Relaxed structures from a DFT study of an O vacancy near the interface of amorphous Al2O3 on amorphous InGaZn4O7

They can include metastable forms and reference structures, such as a clean host or a free molecule. Learned potentials proposed many of the starting structures, and made any amorphous part.

A periodic cell (Al52Ga11In11O154Zn44), relaxed in r2SCAN:
272
Lattice="11 0 0 0 11 0 0 0 25.5228" pbc="T T T"
O 2.166 0.319 0.02
Zn 3.569 4.393 0.039
Al 3.606 1.351 0.061
Zn 0.543 1.325 0.214
O 5.528 3.909 0.16
O 8.559 7.76 0.17
Al 10.679 4.58 0.348
Zn 2.248 6.963 0.371
Zn 5.08 8.641 0.379
Ga 6.638 0.512 0.495
Zn 10.514 7.903 0.45
O 7.007 9.743 0.573
In 7.56 5.817 0.655
O 3.199 8.838 0.79
Zn 8.613 2.303 1.42
O 2.992 5.598 1.439
O 6.006 7.199 1.417
O 3.953 1.878 1.712
O 10.413 1.554 1.841
O 6.869 1.367 2.11
O 7.762 3.986 2.059
O 10.848 4.474 2.14
O 0.868 7.602 2.092
In 7.746 8.457 2.115
In 5.702 3.2 2.274
Zn 4.461 6.52 2.383
Zn 1.354 5.7 2.583
O 8.689 6.601 2.561
Zn 2.36 8.896 2.634
Zn 10.726 10.895 2.811
O 9.541 9.364 2.956
O 1.676 10.678 3.048
Ga 3.05 0.953 3.062
Zn 0.331 2.778 3.167
O 4.871 4.88 3.326
Zn 10.483 7.682 3.533
In 8.945 4.821 3.638
O 3.797 7.908 3.624
O 6.951 9.582 3.651
Zn 6.315 0.623 3.845
O 2.159 2.435 3.809
O 4.407 10.984 3.825
O 5.496 2.514 4.383
O 1.953 5.463 4.448
Zn 5.266 8.954 4.447
Ga 8.648 10.015 4.604
O 10.202 3.367 4.709
In 3.429 3.844 4.673
O 10.287 0.162 4.8
Zn 5.74 5.753 4.837
O 0.928 8.371 4.849
O 9.958 6.303 5.04
Zn 2.611 7.3 5.082
Zn 1.023 10.317 5.236
O 7.567 5.017 5.275
O 7.671 0.44 5.352
O 6.355 7.385 5.574
Zn 4.314 0.532 5.701
In 0.383 4.822 5.754
O 8.925 8.639 5.799
Zn 9.444 1.577 5.913
Ga 8.131 6.862 5.916
O 4.653 4.662 6.1
O 2.46 0.247 6.179
In 6.462 3.241 6.178
O 5.073 9.762 6.211
In 10.757 7.945 6.604
O 1.849 3.584 6.657
O 3.274 7.729 6.837
Zn 6.659 10.8 6.913
O 5.415 1.463 7.042
Zn 1.542 1.655 7.02
O 8.216 2.473 7.14
Zn 5.369 8.156 7.253
O 0.591 6.165 7.432
O 0.785 9.514 7.437
Zn 2.847 9.606 7.404
O 10.727 1.492 7.588
O 8.754 6.889 7.735
Zn 4.696 5.12 7.984
O 6.264 4.04 8.211
Zn 2.364 6.794 8.228
O 6.777 9.614 8.431
Zn 9.721 2.874 8.538
Ga 1.996 3.837 8.52
O 5.609 6.76 8.543
Zn 4.256 1.185 8.577
Zn 0.067 10.848 8.629
Zn 7.007 2.345 8.782
Zn 7.315 5.627 8.85
O 2.582 2.118 8.883
Zn 10.259 5.725 8.944
O 3.871 10.299 8.924
O 3.131 5.128 9.131
In 8.369 8.505 9.162
O 8.806 4.474 9.341
O 0.413 4.009 9.409
O 9.536 10.146 9.687
O 5.707 1.392 9.935
O 2.366 7.737 9.852
O 8.575 2.044 10.065
Zn 5.715 10.227 10.075
O 10.437 7.154 10.246
O 1.184 10.972 10.245
O 7.541 7.075 10.427
Zn 5.536 7.277 10.403
In 2.862 9.611 10.69
Ga 8.574 0.376 10.818
In 2.158 1.701 10.974
Ga 1.082 7.269 11.05
Ga 8.433 3.681 11.1
Zn 3.478 5.109 11.223
O 6.612 3.907 11.349
O 4.78 8.842 11.253
O 7.195 10.355 11.348
Ga 5.419 2.476 11.386
Zn 0.419 4.401 11.369
Zn 10.804 9.995 11.4
O 3.716 3.186 11.5
Zn 8.988 6.949 11.741
O 3.49 0.315 11.823
O 9.615 4.94 11.834
O 4.949 6.138 11.95
O 1.71 5.773 12.035
O 1.2 8.817 12.039
O 9.792 0.429 12.182
O 0.739 2.668 12.158
O 9.404 8.65 12.647
Zn 6.475 5.299 12.778
O 8.461 2.64 12.876
Zn 4.747 7.843 12.986
Zn 7.751 9.583 13.027
O 5.642 1.631 13.128
Ga 10.195 1.988 13.129
Al 4.129 0.533 13.423
O 8.006 6.226 13.614
Zn 0.019 8.596 13.684
Zn 9.672 5.271 13.785
O 3.014 7.53 13.867
Al 2.002 6.071 14.003
Ga 7.123 2.422 14.111
Zn 1.585 2.686 14.145
Zn 4.325 3.26 14.074
O 6.346 8.311 14.125
O 2.742 4.432 14.216
O 0.212 6.672 14.19
O 3.206 1.662 14.306
O 4.237 9.981 14.339
O 0.218 1.235 14.407
O 10.529 3.715 14.384
O 6.2 4.074 14.35
O 7.216 10.636 14.608
O 1.248 9.618 14.844
Al 2.868 8.911 14.941
Al 7.59 7.306 14.977
Al 5.795 9.758 15.262
Al 0.374 10.996 15.558
O 7.808 1.893 15.764
O 9.073 7.821 15.83
Al 8.139 0.182 15.978
O 4.366 5.71 16.01
O 1.8 6.003 15.95
Al 0.162 6.716 16.017
O 9.72 10.414 15.963
Al 10.753 3.771 16.106
Al 2.953 4.461 16.132
Al 5.901 4.767 16.076
O 4.589 3.253 16.168
O 1.492 3.263 16.252
O 6.885 6.357 16.275
O 5.326 0.159 16.561
O 10.085 5.417 16.551
O 3.198 8.401 16.59
O 6.387 8.905 16.711
O 7.382 4.143 17.029
Al 9.735 8.959 16.985
O 0.888 0.548 17.066
Al 4.82 1.781 17.115
O 0.333 8.175 17.058
O 9.844 2.878 17.254
Al 3.546 6.502 17.422
Al 1.607 2.008 17.53
Al 7.952 2.51 17.539
Al 8.53 5.397 17.509
O 7.745 0.033 17.73
Al 6.444 7.484 17.822
Al 1.915 8.625 17.816
O 3.266 1.518 17.942
O 3.066 4.748 17.919
Al 6.082 10.261 17.989
O 6.153 2.314 18.217
O 5.062 6.548 18.444
O 7.86 6.677 18.589
O 2.442 7.195 18.636
O 9.455 9.38 18.69
O 2.155 10.004 18.837
O 1.091 2.959 18.922
O 8.78 1.915 19.113
Al 10.189 3.099 19.105
O 9.216 4.652 19.093
O 5.982 8.827 19.088
Al 3.279 0.307 19.245
O 5.048 0.114 19.334
Al 8.952 0.128 19.262
Al 2.508 4.196 19.471
Al 5.75 3.111 19.722
Al 9.875 8.272 20.043
O 3.944 3.129 20.086
O 6.481 4.711 20.052
O 1.134 5.296 20.078
Al 8.218 5.697 20.138
Al 5.196 5.93 20.098
O 0.647 8.337 20.146
O 10.641 0.267 20.258
Al 2 6.968 20.339
Al 1.089 10.095 20.413
O 3.571 5.586 20.644
Al 5.022 8.652 20.575
O 7.728 10.818 20.552
O 2.386 0.395 20.772
Al 6.077 0.353 20.862
O 10.526 3.043 20.944
O 3.288 8.345 20.983
O 5.89 2.079 21.149
O 5.841 7.169 21.2
Al 0.583 4.354 21.431
O 9.496 9.177 21.608
Al 10.729 1.437 21.662
O 5.286 9.986 21.671
Al 4.224 2.645 21.834
O 8.496 5.595 21.945
O 2.201 3.745 22.05
Al 9.016 7.355 22.143
O 1.83 6.635 22.151
Al 8.394 10.489 22.213
O 0.926 10.044 22.351
O 9.22 1.135 22.513
Al 3.284 5.342 22.516
Al 2.327 0.306 22.557
O 3.937 1.145 22.741
O 4.713 4.089 22.81
Al 2.959 8.076 22.757
O 1.051 1.607 22.936
O 6.824 0.335 23
O 10.811 4.794 22.983
O 7.624 7.938 23.014
Al 5.962 7.236 23.089
O 4.202 6.838 23.175
Al 8.973 4.61 23.325
O 10.421 7.489 23.266
O 7.566 3.412 23.356
Al 10.607 9.303 23.38
Al 5.053 10.579 23.388
Al 7.888 1.682 23.531
O 3.236 9.855 23.496
Al 0.81 6.359 23.664
Al 1.638 3.258 23.782
O 8.96 9.95 23.881
Al 6.043 4.222 23.985
O 2.28 5.088 24.096
O 5.744 8.877 24.099
O 6.56 5.879 24.173
O 1.925 7.868 24.236
Al 7.698 8.896 24.554
O 3.025 2.732 24.757
Al 2.11 9.574 25.025
O 5.033 0.422 25.084
O 0.397 3.154 25.123
O 9.075 4.744 25.113
O 0.285 9.543 25.093
O 7.997 1.51 25.262
O 0.338 6.148 25.433

A periodic cell (Al52Ga11In11O154Zn44, charge +1, net moment 1 μB), relaxed in r2SCAN:
272
Lattice="11 0 0 0 11 0 0 0 25.5228" pbc="T T T"
O 2.18 0.34 0.016
Al 3.622 1.37 0.065
O 5.516 3.868 0.144
Zn 3.565 4.392 0.058
Zn 0.567 1.357 0.25
O 8.592 7.788 0.175
Al 10.653 4.592 0.333
Zn 2.227 6.957 0.36
Zn 5.083 8.64 0.385
Ga 6.647 0.535 0.478
O 7.06 9.776 0.544
Zn 10.513 7.883 0.611
In 7.567 5.826 0.661
O 3.207 8.824 0.808
Zn 8.623 2.296 1.411
O 2.995 5.611 1.431
O 6.01 7.214 1.401
O 3.966 1.884 1.716
O 10.418 1.553 1.845
O 7.773 3.982 2.039
O 6.886 1.368 2.098
O 10.845 4.474 2.121
O 0.879 7.583 2.129
In 7.755 8.466 2.114
In 5.716 3.201 2.278
Zn 4.467 6.527 2.386
O 8.663 6.585 2.525
Zn 1.363 5.676 2.592
Zn 2.375 8.892 2.669
Zn 10.75 10.889 2.812
O 9.566 9.35 2.946
O 1.693 10.678 3.031
Ga 3.061 0.956 3.067
Zn 0.335 2.78 3.173
O 4.881 4.885 3.317
In 8.951 4.823 3.629
Zn 10.516 7.705 3.599
O 3.815 7.907 3.634
O 6.966 9.596 3.639
Zn 6.327 0.634 3.844
O 2.168 2.441 3.803
O 4.422 10.99 3.825
O 5.518 2.521 4.378
O 1.968 5.465 4.45
Zn 5.288 8.958 4.452
Ga 8.662 10.024 4.596
O 10.21 3.372 4.705
In 3.441 3.844 4.678
O 10.299 0.165 4.792
Zn 5.753 5.758 4.833
O 0.953 8.379 4.882
O 9.972 6.299 5.019
Zn 2.631 7.296 5.098
O 7.686 0.445 5.348
O 7.581 5.024 5.271
Zn 1.016 10.322 5.281
O 6.369 7.392 5.567
Zn 4.327 0.529 5.705
In 0.394 4.824 5.753
O 8.951 8.633 5.768
Zn 9.455 1.583 5.911
Ga 8.144 6.867 5.909
O 4.669 4.668 6.097
O 2.474 0.252 6.186
In 6.477 3.247 6.18
O 5.098 9.768 6.212
In 10.761 7.949 6.637
O 1.867 3.59 6.654
O 3.293 7.74 6.847
Zn 6.677 10.811 6.916
O 5.429 1.47 7.038
Zn 1.56 1.663 7.026
O 8.229 2.476 7.14
Zn 5.386 8.164 7.254
O 0.61 6.165 7.43
O 0.789 9.533 7.441
Zn 2.858 9.612 7.416
O 10.742 1.501 7.585
O 8.787 6.912 7.725
Zn 4.711 5.126 7.981
O 6.278 4.044 8.212
Zn 2.382 6.8 8.233
O 6.796 9.625 8.435
Zn 9.734 2.879 8.536
Ga 2.009 3.847 8.517
O 5.628 6.766 8.54
Zn 4.271 1.194 8.573
Zn 0.076 10.866 8.639
Zn 7.024 2.349 8.781
O 2.601 2.132 8.889
Zn 7.325 5.632 8.854
Zn 10.274 5.729 8.941
O 3.886 10.309 8.93
O 3.147 5.134 9.132
In 8.384 8.516 9.169
O 8.818 4.483 9.337
O 0.426 4.017 9.406
O 9.552 10.155 9.701
O 5.721 1.401 9.934
O 2.382 7.75 9.853
O 8.591 2.052 10.07
Zn 5.73 10.235 10.076
O 10.452 7.165 10.236
O 1.199 10.984 10.252
O 7.553 7.079 10.426
Zn 5.546 7.288 10.399
In 2.878 9.623 10.696
Ga 8.584 0.384 10.827
In 2.175 1.714 10.974
Ga 1.094 7.28 11.045
Ga 8.446 3.694 11.095
Zn 3.49 5.12 11.212
O 4.795 8.85 11.258
Ga 5.433 2.487 11.38
O 6.626 3.917 11.356
Zn 0.43 4.417 11.361
Zn 10.824 10.015 11.407
O 7.206 10.361 11.357
O 3.732 3.2 11.527
Zn 9.005 6.952 11.73
O 3.502 0.328 11.831
O 9.625 4.96 11.831
O 4.958 6.146 11.945
O 1.722 5.784 12.037
O 1.206 8.822 12.045
O 9.794 0.429 12.201
O 0.754 2.686 12.153
O 9.404 8.635 12.66
Zn 6.482 5.315 12.776
O 8.482 2.66 12.87
Zn 4.754 7.845 12.984
Zn 7.762 9.582 13.031
O 5.657 1.648 13.127
Ga 10.214 2.003 13.12
Al 4.147 0.54 13.428
O 8.005 6.213 13.645
Zn 0.026 8.582 13.681
Zn 9.681 5.282 13.781
O 3.026 7.533 13.872
Zn 4.338 3.272 14.045
Al 2.019 6.076 13.994
Ga 7.134 2.45 14.091
Zn 1.613 2.704 14.132
O 2.763 4.446 14.227
O 0.237 6.663 14.215
O 6.327 8.273 14.17
O 3.232 1.669 14.326
O 4.242 9.98 14.335
O 0.259 1.262 14.388
O 10.539 3.731 14.384
O 6.209 4.092 14.363
O 7.196 10.607 14.611
O 1.251 9.617 14.841
Al 2.874 8.918 14.934
Al 7.595 7.296 14.997
Al 5.785 9.729 15.279
Al 0.39 0.014 15.525
O 7.794 1.9 15.744
O 9.081 7.833 15.813
Al 8.132 0.193 15.946
O 9.723 10.446 15.899
O 4.413 5.724 16.036
O 1.848 6.018 15.981
Al 0.201 6.699 16.036
Al 10.752 3.772 16.103
Al 2.981 4.46 16.137
Al 5.914 4.746 16.095
O 4.586 3.259 16.169
O 1.499 3.276 16.253
O 6.988 6.345 16.373
O 5.305 0.138 16.562
O 10.091 5.423 16.58
O 3.215 8.418 16.59
O 6.374 8.89 16.747
Al 9.771 8.992 16.9
O 0.885 0.534 17.054
Al 4.795 1.763 17.084
O 7.372 4.126 17.064
O 0.347 8.178 17.052
O 9.85 2.851 17.233
Al 3.543 6.513 17.418
Al 1.598 2.001 17.506
Al 7.946 2.488 17.529
Al 8.493 5.439 17.481
O 7.731 0.058 17.7
Al 1.929 8.64 17.802
O 3.252 1.511 17.939
O 3.085 4.75 17.931
Al 6.456 7.504 17.893
Al 6.071 10.268 17.995
O 6.121 2.286 18.206
O 5.055 6.573 18.478
O 2.434 7.207 18.639
O 9.458 9.412 18.592
O 7.858 6.667 18.731
O 1.079 2.945 18.908
O 2.124 10.003 18.852
O 8.781 1.91 19.1
Al 10.189 3.077 19.078
O 9.176 4.601 19.074
O 6.012 8.846 19.132
Al 8.925 0.133 19.222
O 5.012 0.103 19.343
Al 3.247 0.309 19.254
Al 2.468 4.181 19.452
Al 5.655 3.051 19.698
Al 9.899 8.285 19.877
O 3.875 3.103 20.096
O 6.392 4.651 20.062
O 1.111 5.291 20.071
Al 8.048 5.452 20.101
Al 5.145 5.931 20.119
O 0.626 8.329 20.171
O 10.596 0.208 20.287
Al 2.001 6.954 20.343
Al 1.073 10.082 20.43
O 7.696 10.875 20.508
Al 5.016 8.647 20.593
O 3.533 5.582 20.662
O 2.351 0.374 20.797
Al 6.045 0.349 20.863
O 10.52 3.029 20.931
O 3.276 8.341 20.994
O 5.838 2.071 21.152
O 5.822 7.149 21.229
O 9.164 8.966 21.333
Al 0.557 4.355 21.428
Al 10.724 1.425 21.661
O 5.271 9.982 21.683
Al 4.182 2.642 21.849
O 8.522 5.7 21.825
O 2.164 3.749 22.068
Al 8.397 10.472 22.129
O 1.81 6.641 22.157
Al 8.986 7.423 22.221
O 0.853 10.036 22.388
O 9.207 1.115 22.48
Al 3.251 5.341 22.536
Al 2.304 0.302 22.586
O 3.912 1.144 22.757
O 4.684 4.088 22.809
Al 2.934 8.081 22.77
O 1.034 1.601 22.944
O 10.75 4.85 22.943
O 6.837 0.311 22.989
Al 5.923 7.227 23.131
O 7.593 7.88 23.108
O 4.166 6.838 23.209
O 10.428 7.547 23.234
O 7.565 3.432 23.277
Al 8.929 4.666 23.283
Al 5.046 10.573 23.398
Al 7.887 1.687 23.489
O 3.209 9.857 23.504
Al 10.711 9.3 23.576
Al 0.782 6.368 23.661
Al 1.626 3.252 23.793
O 9.02 9.883 23.753
Al 6.025 4.196 23.981
O 2.241 5.096 24.107
O 5.715 8.889 24.105
O 6.551 5.845 24.163
O 1.875 7.905 24.237
Al 7.723 8.916 24.564
O 3.011 2.744 24.766
O 5.037 0.43 25.079
O 0.366 3.165 25.103
O 9.055 4.774 25.07
Al 2.136 9.589 25.082
O 7.995 1.537 25.223
O 0.304 9.557 25.245
O 0.307 6.168 25.425

A periodic cell (Al52Ga11In11O154Zn44), relaxed in r2SCAN:
272
Lattice="11 0 0 0 11 0 0 0 25.5228" pbc="T T T"
Al 3.58 1.403 0.052
O 5.473 3.824 0.094
Zn 3.537 4.389 0.057
O 8.576 7.834 0.178
Zn 0.525 1.363 0.299
Al 10.623 4.586 0.343
Zn 2.165 7.016 0.434
Zn 5.041 8.667 0.442
Ga 6.584 0.568 0.464
O 7.007 9.805 0.553
In 7.529 5.82 0.677
Zn 10.471 7.874 0.67
O 3.161 8.862 0.815
Zn 8.583 2.291 1.412
O 2.981 5.617 1.407
O 5.984 7.233 1.393
O 3.935 1.904 1.692
O 10.363 1.539 1.843
O 7.725 3.981 2.005
O 6.852 1.379 2.077
O 10.834 4.46 2.114
O 0.886 7.572 2.11
In 7.737 8.459 2.145
In 5.676 3.206 2.296
Zn 4.455 6.514 2.396
O 8.634 6.559 2.471
Zn 1.363 5.632 2.614
Zn 2.364 8.9 2.728
Zn 10.735 10.889 2.835
O 9.567 9.322 2.968
O 1.684 10.693 2.996
Ga 3.053 0.965 3.065
Zn 0.318 2.762 3.187
O 4.869 4.884 3.334
In 8.935 4.809 3.61
Zn 10.556 7.705 3.612
O 3.821 7.907 3.631
O 6.978 9.598 3.669
Zn 6.363 0.618 3.824
O 2.156 2.442 3.797
O 4.439 10.973 3.762
O 5.48 2.485 4.406
O 1.955 5.47 4.466
Zn 5.257 9 4.454
Ga 8.69 10.018 4.64
O 10.181 3.354 4.7
In 3.422 3.845 4.733
O 10.324 0.152 4.808
Zn 5.756 5.796 4.834
O 1.014 8.41 4.843
O 9.955 6.339 4.989
Zn 2.658 7.263 5.115
O 7.705 0.46 5.342
O 7.577 5.031 5.251
Zn 1.075 10.36 5.287
Zn 4.396 0.665 5.621
O 6.408 7.428 5.566
In 0.368 4.818 5.776
Zn 9.481 1.625 5.874
Ga 8.186 6.87 5.899
O 8.973 8.677 5.88
O 2.555 0.323 6.134
O 4.709 4.693 6.106
In 6.505 3.284 6.172
O 5.041 9.814 6.22
In 10.846 8.005 6.619
O 1.932 3.608 6.654
O 3.362 7.722 6.844
Zn 6.673 10.828 6.892
Zn 1.577 1.694 6.961
O 5.483 1.498 7.054
O 8.267 2.506 7.131
Zn 5.437 8.161 7.235
Zn 3.034 9.659 7.311
O 0.66 6.218 7.423
O 0.93 9.57 7.403
O 10.784 1.506 7.573
O 8.766 6.834 7.728
Zn 4.747 5.152 7.981
O 6.306 4.05 8.239
Zn 2.427 6.826 8.239
O 6.796 9.631 8.401
Zn 4.295 1.191 8.546
Zn 9.774 2.908 8.497
Ga 2.052 3.847 8.517
O 5.652 6.786 8.572
Zn 0.153 10.866 8.594
Zn 7.058 2.328 8.732
Zn 7.361 5.636 8.824
O 2.655 2.145 8.938
Zn 10.316 5.728 8.874
O 3.946 10.306 8.95
In 8.398 8.514 9.052
O 3.192 5.125 9.158
O 0.464 4.022 9.403
O 8.86 4.494 9.362
O 9.609 10.125 9.656
O 5.766 1.387 9.903
O 2.514 7.699 9.911
O 8.65 2.052 10.051
Zn 5.76 10.216 10.064
O 10.575 7.126 10.208
O 1.232 10.954 10.251
O 7.611 7.113 10.407
Zn 5.609 7.302 10.43
Ga 8.635 0.366 10.736
In 2.937 9.601 10.69
In 2.207 1.687 10.967
Ga 8.477 3.698 11.072
Ga 1.186 7.244 11.057
Zn 3.571 5.144 11.156
Ga 5.51 2.444 11.348
Zn 0.439 4.415 11.34
O 4.857 8.845 11.335
Zn 10.866 9.976 11.345
O 7.256 10.367 11.314
O 6.671 3.892 11.415
O 3.825 3.205 11.632
Zn 9.121 6.95 11.592
O 3.511 0.298 11.837
O 9.628 4.99 11.856
O 1.786 5.735 12.043
O 5.033 6.125 11.983
O 0.762 2.657 12.12
O 1.227 8.798 12.056
O 9.758 0.326 12.222
O 9.409 8.534 12.672
O 8.529 2.637 12.85
Zn 6.535 5.297 12.852
O 5.727 1.499 13.046
Zn 4.843 7.803 13.046
Zn 7.962 9.727 12.978
Ga 10.241 1.942 13.071
Al 4.205 0.48 13.419
Zn 4.225 3.28 13.707
Zn 0.043 8.55 13.669
Zn 9.701 5.262 13.783
O 3.058 7.503 13.873
Ga 7.121 2.378 13.989
O 7.942 5.971 14.013
Al 2.038 6.056 13.959
Zn 1.63 2.666 14.114
O 0.276 6.622 14.155
O 0.307 1.206 14.335
O 3.276 1.647 14.272
O 10.6 3.681 14.339
O 6.061 3.92 14.303
O 2.761 4.435 14.26
O 4.285 9.938 14.369
O 6.239 8.041 14.489
O 7.187 10.461 14.606
Al 2.913 8.877 14.934
O 1.279 9.578 14.902
Al 7.679 7.237 15.207
Al 5.803 9.597 15.361
Al 0.404 0.004 15.516
O 7.769 1.842 15.65
O 9.315 7.845 15.653
Al 8.106 0.149 15.899
O 9.716 10.46 15.855
Al 10.786 3.738 16.047
Al 5.745 4.397 16.027
O 1.865 6.027 15.957
Al 0.195 6.725 15.965
Al 2.953 4.468 16.14
O 4.547 5.684 16.088
O 4.445 3.165 16.218
O 1.502 3.251 16.27
O 10.172 5.386 16.514
O 5.27 0.083 16.616
O 3.297 8.383 16.603
Al 9.84 9.006 16.835
O 7.292 4.053 16.9
O 7.494 6.545 16.9
O 6.575 8.968 16.897
O 0.768 0.577 17.07
Al 4.704 1.69 17.118
O 0.377 8.153 17.075
O 9.738 2.972 17.198
Al 8.59 5.177 17.321
Al 1.561 1.996 17.535
Al 7.852 2.367 17.475
Al 3.692 6.525 17.459
O 7.716 0.259 17.677
Al 1.962 8.577 17.776
O 3.119 4.789 17.937
O 3.172 1.436 17.975
Al 6.688 7.626 18.139
Al 6.081 10.334 18.069
O 6.055 2.304 18.191
O 5.197 6.651 18.546
O 9.37 9.488 18.482
O 2.502 7.197 18.665
O 2.04 9.932 18.849
O 1.024 2.994 18.887
O 9.083 4.692 19.02
O 8.75 1.988 19.1
Al 10.137 3.142 19.05
Al 8.904 0.209 19.202
O 6.015 8.936 19.239
Al 3.178 0.235 19.282
O 4.959 0.143 19.386
Al 2.462 4.23 19.448
O 8.204 7.123 19.38
Al 5.632 3.077 19.695
Al 9.586 8.296 19.746
O 6.403 4.701 20.047
O 3.855 3.136 20.066
O 1.057 5.303 20.051
O 0.363 8.224 20.09
Al 8.034 5.503 20.166
Al 5.119 5.954 20.167
O 10.509 0.197 20.264
Al 1.905 6.965 20.329
Al 0.939 9.995 20.412
O 7.658 10.899 20.466
Al 4.94 8.659 20.632
O 3.492 5.592 20.653
O 2.223 0.329 20.767
Al 6.011 0.377 20.943
O 10.463 3.065 20.897
O 3.171 8.371 20.991
O 5.811 2.118 21.151
O 5.746 7.174 21.284
O 9.037 8.881 21.302
Al 0.545 4.35 21.421
Al 10.671 1.445 21.62
O 5.192 9.992 21.702
Al 4.116 2.674 21.83
O 8.589 5.773 21.839
O 2.149 3.734 22.03
O 1.737 6.653 22.141
Al 8.367 10.469 22.09
O 0.771 9.984 22.344
O 9.162 1.12 22.44
Al 8.905 7.476 22.366
Al 3.209 5.355 22.537
Al 2.231 0.298 22.55
O 3.844 1.145 22.675
O 4.655 4.12 22.769
Al 2.845 8.099 22.778
O 6.792 0.329 22.904
O 0.973 1.605 22.888
O 10.745 4.822 22.936
O 7.551 3.461 23.226
O 4.08 6.859 23.208
Al 5.827 7.258 23.195
O 7.492 7.912 23.181
Al 8.937 4.662 23.288
O 10.39 7.549 23.264
Al 4.952 10.565 23.408
Al 7.842 1.704 23.451
O 3.118 9.879 23.489
Al 10.688 9.297 23.61
Al 0.761 6.364 23.689
O 8.984 9.874 23.706
Al 1.577 3.259 23.783
Al 5.99 4.202 23.962
O 2.189 5.089 24.071
O 5.6 8.921 24.125
O 6.485 5.855 24.156
O 1.815 7.914 24.25
Al 7.687 8.96 24.611
O 2.988 2.757 24.707
O 4.989 0.47 25.031
O 0.329 3.16 25.088
O 9.031 4.793 25.052
Al 2.089 9.618 25.107
O 7.936 1.542 25.177
O 0.263 9.584 25.259
O 0.271 6.163 25.428
O 2.14 0.376 25.501
